Relaxed structures from a DFT study of Ni on Ga's site at the threading mixed (a+c) dislocation in GaN (P63mc)

They can include metastable forms and reference structures, such as a clean host or a free molecule. Learned potentials proposed many of the starting structures, and made any amorphous part.

The defect in the dipole's cell (Ga335N336Ni, net moment 1 μB), relaxed in r2SCAN:
672
Lattice="19.2073 -19.3712 2.4399 18.9034 19.3712 -3.2153 0 0 10.3674" pbc="T T T"
N 16.954 11.999 -1.862
N 21.707 9.215 -1.776
N 20.17 11.985 -1.756
N 23.337 11.994 -1.796
N 15.483 14.85 -1.8
N 18.732 14.769 -1.654
N 21.925 14.762 -1.636
Ga 28.042 7.429 -1.52
Ga 13.676 10.174 -1.547
Ga 26.452 10.153 -1.378
N 20.636 17.535 -1.429
N 17.46 17.572 -1.436
Ga 16.892 10.123 -1.272
Ga 15.34 12.954 -1.309
Ga 24.907 7.424 -1.206
Ga 23.298 10.158 -1.182
Ga 24.941 12.91 -1.189
Ga 26.603 4.716 -1.132
Ga 18.543 7.352 -1.139
Ga 21.752 7.388 -1.086
Ga 20.113 10.134 -1.148
Ga 18.575 12.9 -1.125
Ga 21.776 12.906 -1.089
Ga 17.16 15.7 -0.993
Ga 20.328 4.613 -0.91
Ga 23.501 4.647 -0.938
Ga 20.364 15.671 -0.936
Ga 28.609 2.08 -0.826
Ga 25.459 1.914 -0.692
Ga 19.09 18.45 -0.709
Ga 35.356 0.97 -0.616
Ga 32.215 1.275 -0.614
Ga 19.138 1.82 -0.619
Ga 22.298 1.865 -0.628
Ga 30.312 -0.46 -0.462
N 32.544 4.749 -0.415
Ga 21.056 -0.93 -0.291
Ga 24.218 -0.886 -0.315
Ga 27.357 -0.794 -0.318
N 7.084 4.646 -0.28
Ga 12.851 0.536 -0.126
Ga 34.169 3.784 -0.126
N 10.355 4.58 -0.111
N 8.863 7.405 -0.061
Ga 26.215 -3.62 0.028
Ga 9.885 0.84 0.03
Ga 6.738 0.911 0.039
N 31.314 -4.374 0.144
Ga 3.577 0.919 0.052
N 10.523 10.22 0.103
N 29.541 4.789 0.244
N 12.117 7.333 0.223
Ga 16.79 -3.808 0.316
Ga 29.493 -3.519 0.254
Ga 5.449 3.698 0.263
Ga 8.657 3.667 0.331
Ga 28.027 -6.355 0.36
N 13.714 4.414 0.405
N 27.975 7.463 0.42
N 13.72 10.19 0.426
Ga 7.213 6.475 0.454
Ga 11.927 3.578 0.559
Ga 10.428 6.42 0.641
N 15.325 7.289 0.594
N 26.404 10.179 0.566
Ga 31.274 -6.278 0.738
N 12.201 -4.783 0.721
Ga 31.169 4.042 0.677
N 24.884 7.418 0.74
N 16.914 10.128 0.694
N 15.374 12.975 0.658
Ga 15.395 -6.601 0.828
N 26.58 4.69 0.808
N 18.56 7.333 0.825
N 20.112 10.136 0.809
N 23.275 10.167 0.768
N 18.573 12.918 0.835
N 24.895 12.943 0.76
N 10.642 -7.45 0.877
N 17.124 4.506 0.931
Ga 29.599 6.591 0.866
N 21.753 7.375 0.868
Ga 12.08 9.215 0.87
N 21.75 12.928 0.864
N 33.487 -1.646 1.017
N 20.356 4.581 1.05
N 23.514 4.622 1.013
Ga 13.67 6.294 1.02
N 17.136 15.727 0.968
N 20.327 15.704 1.021
N 28.652 2.005 1.146
Ga 28.015 9.265 1.051
Ga 13.693 12.065 1.08
N 7.551 -7.395 1.23
Ga 13.844 -4.076 1.182
Ga 15.273 9.18 1.193
N 19.046 18.492 1.245
Ga 12.274 -6.596 1.328
N 9.226 -4.673 1.263
Ga 33.134 -3.525 1.262
N 35.376 1.025 1.34
N 32.258 1.344 1.334
N 19.166 1.778 1.34
N 22.33 1.832 1.33
N 25.494 1.874 1.267
Ga 26.495 6.531 1.307
Ga 24.875 9.248 1.336
N 16.011 1.634 1.356
Ga 28.177 3.826 1.385
Ga 16.947 6.402 1.407
Ga 18.507 9.202 1.406
Ga 16.932 11.986 1.355
Ga 23.339 11.991 1.438
Ga 15.451 14.806 1.411
Ga 10.691 -9.255 1.49
N 6.162 -4.611 1.492
N 30.299 -0.502 1.467
Ga 20.184 6.451 1.55
Ga 23.365 6.479 1.517
Ga 21.713 9.225 1.454
Ga 20.157 11.977 1.47
N 11.203 -1.991 1.561
N 24.244 -0.925 1.639
N 27.379 -0.85 1.632
Ga 15.606 3.507 1.592
Ga 18.706 14.745 1.567
Ga 21.905 14.745 1.593
N 8.061 -1.854 1.681
N 14.764 -1.369 1.706
N 17.903 -1.063 1.726
N 21.081 -0.969 1.667
Ga 18.806 3.65 1.748
Ga 25.127 3.732 1.68
Ga 9.165 -6.512 1.774
Ga 10.831 -3.829 1.845
N 4.9 -1.834 1.758
Ga 35.148 -0.857 1.755
N 12.833 0.566 1.804
Ga 21.991 3.697 1.771
N 34.142 3.868 1.806
Ga 17.433 17.533 1.79
Ga 20.606 17.511 1.798
N 23.032 -3.712 1.949
Ga 32.117 -0.563 1.9
N 19.872 -3.756 2.022
N 26.242 -3.667 1.989
N 3.603 0.942 2.006
N 6.763 0.938 1.993
N 9.9 0.88 1.982
Ga 23.97 0.951 2.049
Ga 27.162 1.042 1.989
Ga 30.377 1.521 2.04
N 23.075 -14.721 2.124
Ga 7.769 -3.713 2.13
Ga 17.67 0.825 2.107
Ga 20.805 0.907 2.082
Ga 33.868 2.011 2.128
N 19.905 -14.721 2.191
N 21.622 -6.489 2.19
N 24.818 -6.454 2.174
N 29.51 -3.532 2.204
N 5.475 3.722 2.221
N 21.632 -11.979 2.27
N 24.831 -11.962 2.253
N 23.27 -9.221 2.262
N 26.49 -9.186 2.322
N 28.061 -6.382 2.327
N 16.769 -3.89 2.254
Ga 4.634 -3.694 2.252
Ga 14.655 0.573 2.251
N 8.688 3.701 2.294
N 16.786 -14.659 2.381
N 18.474 -11.972 2.428
N 20.092 -9.25 2.358
N 18.469 -6.547 2.371
Ga 19.555 -1.889 2.442
Ga 22.718 -1.84 2.388
Ga 25.883 -1.784 2.386
Ga 29.061 -1.639 2.382
Ga 12.88 -1.405 2.404
Ga 9.708 -1.006 2.383
Ga 6.525 -0.932 2.449
N 7.236 6.494 2.415
Ga 19.621 -18.453 2.528
Ga 16.391 -2.042 2.533
Ga 3.353 -0.925 2.489
N 11.96 3.598 2.517
N 31.049 3.75 2.499
N 16.929 -9.27 2.614
N 10.464 6.437 2.608
Ga 21.483 -15.682 2.724
N 15.322 -11.957 2.74
N 31.341 -6.28 2.714
Ga 21.492 -4.623 2.692
Ga 24.671 -4.578 2.671
Ga 11.566 1.7 2.714
Ga 2.056 1.848 2.734
Ga 8.389 1.819 2.724
Ga 5.22 1.852 2.711
Ga 18.343 -15.677 2.838
Ga 23.239 -7.367 2.845
N 15.336 -6.571 2.767
Ga 27.929 -4.479 2.8
N 29.537 6.534 2.804
N 12.115 9.208 2.843
Ga 20.065 -12.919 2.94
Ga 23.227 -12.903 2.853
Ga 21.698 -10.152 2.938
Ga 24.878 -10.117 2.912
Ga 20.088 -7.413 2.95
Ga 26.447 -7.314 2.903
Ga 18.387 -4.691 2.857
Ga 7.104 4.619 2.942
Ga 32.66 4.665 2.851
Ga 28.086 -10.103 3.038
N 13.781 -9.252 3.003
N 13.726 -3.789 2.999
N 13.731 6.304 2.998
N 27.966 9.238 2.992
Ga 18.55 -10.167 3.114
Ga 29.678 -7.259 3.145
Ga 10.361 4.536 3.101
N 13.714 12.078 3.054
Ga 16.937 -12.889 3.171
N 12.196 -11.909 3.186
Ga 16.964 -7.452 3.23
N 33.116 -3.522 3.216
Ga 8.852 7.389 3.155
N 15.303 9.178 3.165
N 12.212 -6.536 3.268
Ga 15.316 -4.731 3.326
N 28.077 3.739 3.327
N 26.438 6.489 3.25
N 24.847 9.232 3.283
Ga 10.488 10.208 3.315
N 16.953 12 3.322
Ga 15.405 -10.161 3.438
N 10.634 -9.216 3.431
Ga 31.362 -4.414 3.372
N 16.973 6.382 3.373
Ga 12.078 7.308 3.432
N 18.52 9.198 3.367
N 21.706 9.215 3.407
N 20.169 11.985 3.427
N 23.337 11.995 3.388
N 15.479 14.85 3.382
N 15.535 3.52 3.528
Ga 29.677 4.74 3.484
N 20.173 6.427 3.507
N 23.33 6.448 3.468
N 18.731 14.769 3.529
N 21.925 14.762 3.548
Ga 13.816 -12.831 3.574
N 25.057 3.678 3.626
Ga 13.755 4.423 3.642
Ga 13.675 10.175 3.636
Ga 13.836 -7.457 3.664
N 9.104 -6.469 3.717
N 35.108 -0.816 3.708
N 18.761 3.619 3.706
N 21.937 3.653 3.724
Ga 28.036 7.443 3.667
N 17.454 17.569 3.748
N 10.736 -3.745 3.781
N 32.079 -0.546 3.842
Ga 15.292 7.296 3.804
Ga 26.448 10.158 3.806
N 20.634 17.534 3.755
Ga 12.261 -10.122 3.858
N 27.083 0.979 3.947
Ga 16.891 10.123 3.912
Ga 15.338 12.954 3.873
Ga 12.349 -4.736 3.966
N 20.749 0.857 4.035
N 23.901 0.895 4.004
N 30.311 1.42 3.986
Ga 26.607 4.717 4.048
Ga 18.542 7.352 4.045
Ga 24.905 7.425 3.978
Ga 20.112 10.134 4.036
Ga 23.297 10.158 4.001
Ga 24.939 12.912 3.995
Ga 10.707 -7.426 4.121
N 7.702 -3.663 4.077
N 17.619 0.784 4.057
N 33.866 2.092 4.08
Ga 17.078 4.556 4.144
Ga 21.751 7.388 4.098
Ga 18.575 12.9 4.059
Ga 21.775 12.906 4.094
N 4.582 -3.654 4.204
Ga 33.456 -1.715 4.241
N 14.617 0.545 4.184
Ga 23.501 4.647 4.245
Ga 17.159 15.698 4.19
Ga 20.364 15.671 4.248
N 22.666 -1.891 4.343
N 25.836 -1.84 4.341
N 12.826 -1.331 4.34
N 9.649 -0.954 4.343
Ga 20.328 4.613 4.273
N 19.504 -1.943 4.397
N 29.001 -1.717 4.352
N 3.301 -0.883 4.444
N 6.466 -0.885 4.405
Ga 28.577 2.102 4.412
N 19.643 -18.422 4.483
Ga 7.576 -7.392 4.471
Ga 9.255 -4.697 4.506
N 16.389 -2.12 4.484
Ga 25.453 1.914 4.494
Ga 19.088 18.449 4.474
N 21.443 -4.664 4.644
N 24.644 -4.611 4.631
Ga 35.358 0.972 4.56
Ga 32.235 1.27 4.591
Ga 15.986 1.709 4.578
Ga 19.138 1.821 4.564
Ga 22.297 1.864 4.556
N 21.5 -15.659 4.678
Ga 6.154 -4.626 4.728
Ga 30.304 -0.425 4.716
N 11.503 1.783 4.672
N 2.008 1.889 4.687
N 5.176 1.893 4.666
N 8.35 1.867 4.681
N 18.348 -15.643 4.787
N 23.237 -12.887 4.807
N 23.222 -7.382 4.801
N 18.312 -4.747 4.803
N 27.923 -4.523 4.77
Ga 11.151 -2.077 4.794
N 32.556 4.75 4.79
N 20.058 -12.901 4.889
N 21.686 -10.149 4.889
N 24.885 -10.114 4.871
N 20.045 -7.432 4.897
N 26.453 -7.328 4.868
Ga 8.029 -1.886 4.907
Ga 14.735 -1.288 4.943
Ga 17.882 -1.002 4.947
Ga 21.057 -0.929 4.893
Ga 24.218 -0.886 4.868
Ga 27.356 -0.793 4.86
N 7.084 4.647 4.904
N 28.111 -10.103 5.005
Ga 4.871 -1.856 4.987
N 16.91 -12.864 5.112
N 18.518 -10.165 5.059
N 29.715 -7.275 5.119
Ga 12.851 0.536 5.058
Ga 34.175 3.781 5.06
N 10.355 4.581 5.072
N 8.863 7.408 5.123
Ga 18.11 -17.506 5.246
N 16.899 -7.481 5.174
Ga 23.009 -3.676 5.176
Ga 26.212 -3.62 5.214
Ga 9.885 0.84 5.214
Ga 3.577 0.919 5.235
Ga 6.738 0.911 5.222
N 15.201 -4.821 5.263
N 31.302 -4.379 5.317
Ga 19.86 -3.715 5.255
N 10.524 10.226 5.287
Ga 19.958 -14.755 5.425
Ga 23.111 -14.748 5.353
N 15.354 -10.174 5.38
Ga 21.623 -6.462 5.422
Ga 24.802 -6.423 5.4
Ga 29.486 -3.514 5.429
Ga 5.45 3.698 5.447
N 29.538 4.788 5.428
N 12.117 7.335 5.406
N 13.755 -12.862 5.517
Ga 21.663 -11.989 5.502
Ga 24.842 -11.97 5.479
Ga 23.278 -9.211 5.492
Ga 26.478 -9.178 5.544
Ga 28.026 -6.355 5.546
Ga 16.791 -3.806 5.5
Ga 8.657 3.667 5.515
Ga 16.859 -14.709 5.62
Ga 20.119 -9.241 5.595
N 13.764 -7.49 5.604
Ga 18.493 -6.517 5.611
N 13.714 4.415 5.588
Ga 7.214 6.476 5.638
N 27.978 7.463 5.608
N 13.72 10.19 5.61
Ga 18.526 -11.99 5.667
Ga 11.927 3.579 5.742
N 12.2 -10.148 5.798
Ga 31.153 4.001 5.822
Ga 10.428 6.421 5.825
N 15.325 7.289 5.778
N 26.405 10.179 5.751
N 15.378 12.973 5.841
Ga 16.98 -9.278 5.855
Ga 31.272 -6.273 5.917
N 12.202 -4.78 5.905
N 24.882 7.421 5.923
N 16.915 10.127 5.877
N 24.896 12.943 5.944
Ga 15.391 -11.988 5.982
Ga 15.396 -6.597 6.012
N 26.571 4.698 5.989
Ga 29.603 6.586 6.048
N 18.56 7.333 6.008
N 20.112 10.136 5.993
N 23.274 10.168 5.952
N 18.574 12.918 6.019
N 21.75 12.928 6.048
N 10.641 -7.445 6.06
N 17.123 4.506 6.114
N 21.752 7.376 6.052
Ga 12.079 9.217 6.054
Ga 13.84 -9.281 6.246
N 33.459 -1.644 6.203
N 20.354 4.582 6.233
N 23.509 4.624 6.196
Ga 13.67 6.295 6.203
Ga 28.017 9.265 6.235
N 17.142 15.727 6.151
N 20.329 15.704 6.204
N 28.6 2.015 6.347
Ga 13.697 12.064 6.264
Ga 12.267 -11.946 6.427
N 7.55 -7.391 6.414
N 9.226 -4.671 6.446
Ga 13.845 -4.072 6.366
Ga 33.129 -3.524 6.443
N 25.474 1.878 6.45
Ga 15.274 9.18 6.377
N 19.049 18.493 6.428
Ga 12.274 -6.593 6.512
N 35.399 1.017 6.516
N 32.331 1.323 6.537
N 16.01 1.634 6.539
N 19.164 1.778 6.523
N 22.323 1.832 6.513
Ga 26.492 6.535 6.489
Ga 24.874 9.25 6.52
Ga 16.935 11.984 6.539
Ga 28.161 3.828 6.58
Ga 16.947 6.402 6.59
Ga 18.507 9.201 6.589
Ga 21.713 9.226 6.637
Ga 23.34 11.992 6.622
Ga 15.463 14.801 6.596
Ga 10.69 -9.249 6.674
N 6.161 -4.61 6.676
N 11.203 -1.99 6.745
N 30.272 -0.323 6.654
Ga 20.183 6.451 6.733
Ga 23.363 6.48 6.701
Ga 20.158 11.977 6.653
N 24.24 -0.924 6.823
N 27.362 -0.836 6.805
Ga 15.605 3.507 6.776
Ga 18.709 14.745 6.751
Ga 21.906 14.746 6.777
N 8.06 -1.853 6.865
N 4.899 -1.834 6.942
N 14.764 -1.37 6.889
N 17.902 -1.064 6.909
N 21.079 -0.969 6.85
Ga 35.138 -0.862 6.934
Ga 18.805 3.65 6.931
Ga 25.121 3.734 6.862
Ga 9.164 -6.51 6.957
Ga 10.831 -3.828 7.029
N 12.833 0.566 6.987
Ga 21.988 3.697 6.954
N 34.155 3.857 6.992
Ga 17.436 17.534 6.972
Ga 20.608 17.512 6.981
N 23.032 -3.712 7.133
Ga 32.098 -0.533 7.111
Ni 30.476 1.625 7.141
N 18.061 -17.457 7.198
N 19.872 -3.757 7.206
N 26.24 -3.66 7.174
N 3.605 0.942 7.19
N 6.763 0.939 7.177
N 9.9 0.881 7.165
Ga 23.961 0.952 7.234
Ga 27.151 1.053 7.173
N 23.076 -14.72 7.307
Ga 7.768 -3.712 7.314
Ga 17.668 0.824 7.291
Ga 20.801 0.907 7.266
Ga 33.919 2.003 7.329
N 19.907 -14.721 7.375
N 24.832 -11.959 7.437
N 23.272 -9.22 7.446
N 21.623 -6.489 7.374
N 24.82 -6.451 7.358
N 16.769 -3.89 7.437
Ga 4.633 -3.694 7.436
N 29.508 -3.458 7.363
Ga 14.654 0.573 7.435
N 5.475 3.722 7.405
N 21.633 -11.978 7.454
N 20.092 -9.25 7.542
N 26.493 -9.178 7.507
N 28.069 -6.359 7.512
N 8.688 3.701 7.478
N 16.788 -14.66 7.563
N 18.474 -11.973 7.612
N 18.47 -6.547 7.555
Ga 19.554 -1.89 7.626
Ga 22.716 -1.84 7.572
Ga 25.879 -1.779 7.572
Ga 29.041 -1.565 7.561
Ga 12.879 -1.404 7.588
Ga 9.708 -1.005 7.567
Ga 6.524 -0.932 7.633
N 31.027 3.636 7.648
N 7.236 6.494 7.599
Ga 19.622 -18.453 7.711
Ga 16.39 -2.043 7.717
Ga 3.352 -0.925 7.672
N 11.96 3.598 7.701
N 16.93 -9.27 7.798
N 10.464 6.437 7.792
Ga 21.483 -15.682 7.908
N 15.322 -11.957 7.927
N 31.345 -6.272 7.898
Ga 21.492 -4.624 7.875
Ga 24.672 -4.575 7.855
Ga 11.566 1.7 7.898
Ga 2.06 1.847 7.918
Ga 8.39 1.819 7.908
Ga 5.221 1.852 7.895
Ga 18.344 -15.677 8.021
Ga 23.228 -12.902 8.036
Ga 23.241 -7.366 8.029
N 15.337 -6.571 7.951
Ga 18.387 -4.692 8.041
Ga 27.943 -4.444 7.977
Ga 32.647 4.609 8.016
N 29.548 6.5 7.988
N 12.115 9.208 8.027
Ga 20.065 -12.919 8.124
Ga 21.699 -10.151 8.121
Ga 24.881 -10.114 8.096
Ga 20.088 -7.413 8.134
Ga 26.453 -7.302 8.085
Ga 7.104 4.619 8.125
Ga 28.087 -10.099 8.222
N 13.783 -9.252 8.187
N 13.727 -3.789 8.184
N 13.732 6.304 8.182
N 27.971 9.227 8.176
N 13.716 12.077 8.237
Ga 18.551 -10.167 8.298
Ga 29.68 -7.251 8.328
Ga 10.361 4.537 8.285
Ga 8.852 7.389 8.339
N 15.304 9.178 8.349
Ga 16.937 -12.89 8.354
N 12.199 -11.91 8.369
Ga 16.964 -7.453 8.415
N 33.135 -3.526 8.4
N 26.438 6.486 8.433
N 12.213 -6.537 8.451
Ga 15.317 -4.732 8.51
N 28.069 3.736 8.521
N 24.848 9.231 8.466
Ga 10.489 10.208 8.498
Ga 15.405 -10.163 8.623
N 10.635 -9.216 8.615
Ga 31.398 -4.417 8.575
N 16.973 6.381 8.557
Ga 12.078 7.308 8.616
N 18.521 9.197 8.551
N 15.535 3.52 8.711
Ga 29.678 4.702 8.673
N 20.173 6.427 8.691
N 23.33 6.448 8.652
Ga 13.815 -12.834 8.764
Ga 13.837 -7.458 8.847
N 25.055 3.679 8.81
Ga 13.755 4.423 8.826
N 9.105 -6.469 8.901
N 35.113 -0.815 8.887
N 18.761 3.619 8.889
N 21.937 3.653 8.908
Ga 12.262 -10.123 9.041
N 10.736 -3.745 8.965
N 32.081 -0.572 9.03
Ga 15.292 7.296 8.988
Ga 12.349 -4.736 9.15
N 27.085 0.979 9.136
N 17.619 0.784 9.241
N 20.749 0.857 9.22
N 23.903 0.897 9.19
N 30.333 1.402 9.169
Ga 10.707 -7.426 9.304
N 7.703 -3.663 9.26
N 33.866 2.089 9.269
Ga 17.079 4.556 9.328
N 4.582 -3.654 9.388
Ga 33.469 -1.722 9.42
N 14.618 0.545 9.368
N 22.665 -1.891 9.526
N 25.834 -1.838 9.527
N 28.98 -1.714 9.512
N 12.826 -1.33 9.524
N 9.649 -0.954 9.527
N 19.503 -1.944 9.581
N 3.302 -0.883 9.627
N 6.467 -0.885 9.589
N 19.651 -18.424 9.666
Ga 7.576 -7.391 9.654
Ga 9.255 -4.697 9.69
N 16.388 -2.121 9.668
N 21.444 -4.664 9.828
N 24.646 -4.611 9.815
Ga 15.986 1.709 9.762
N 5.175 1.892 9.85
N 21.502 -15.659 9.861
Ga 6.155 -4.626 9.912
N 11.503 1.783 9.856
N 2.007 1.889 9.871
N 8.35 1.867 9.865
N 18.351 -15.644 9.971
N 23.237 -12.887 9.991
N 23.222 -7.382 9.984
N 26.455 -7.326 10.049
N 18.311 -4.749 9.987
N 27.932 -4.519 9.951
Ga 11.151 -2.077 9.977
N 20.058 -12.901 10.073
N 21.685 -10.149 10.073
N 24.886 -10.113 10.054
N 20.045 -7.432 10.081
Ga 8.029 -1.886 10.091
Ga 14.735 -1.288 10.127
Ga 17.882 -1.002 10.131
N 18.516 -10.166 10.243
N 28.111 -10.102 10.188
Ga 4.871 -1.856 10.17
N 16.908 -12.867 10.296
N 29.717 -7.273 10.302
Ga 18.122 -17.509 10.431
N 16.897 -7.486 10.358
N 15.201 -4.824 10.447
Ga 19.859 -3.717 10.438
Ga 23.01 -3.676 10.359
Ga 23.112 -14.748 10.536
Ga 19.96 -14.755 10.609
N 15.347 -10.188 10.565
Ga 21.623 -6.462 10.606
Ga 24.803 -6.423 10.584
N 13.74 -12.903 10.705
Ga 21.663 -11.989 10.686
Ga 24.842 -11.97 10.662
Ga 23.277 -9.211 10.675
Ga 26.478 -9.178 10.727
Ga 16.864 -14.709 10.807
Ga 20.118 -9.241 10.778
N 13.763 -7.495 10.788
Ga 18.491 -6.52 10.795
Ga 18.524 -11.991 10.851
N 12.2 -10.161 10.982
Ga 16.974 -9.286 11.038
Ga 15.381 -12.007 11.165
Ga 13.838 -9.287 11.43
Ga 12.266 -11.96 11.613
N 18.06 -17.458 12.384
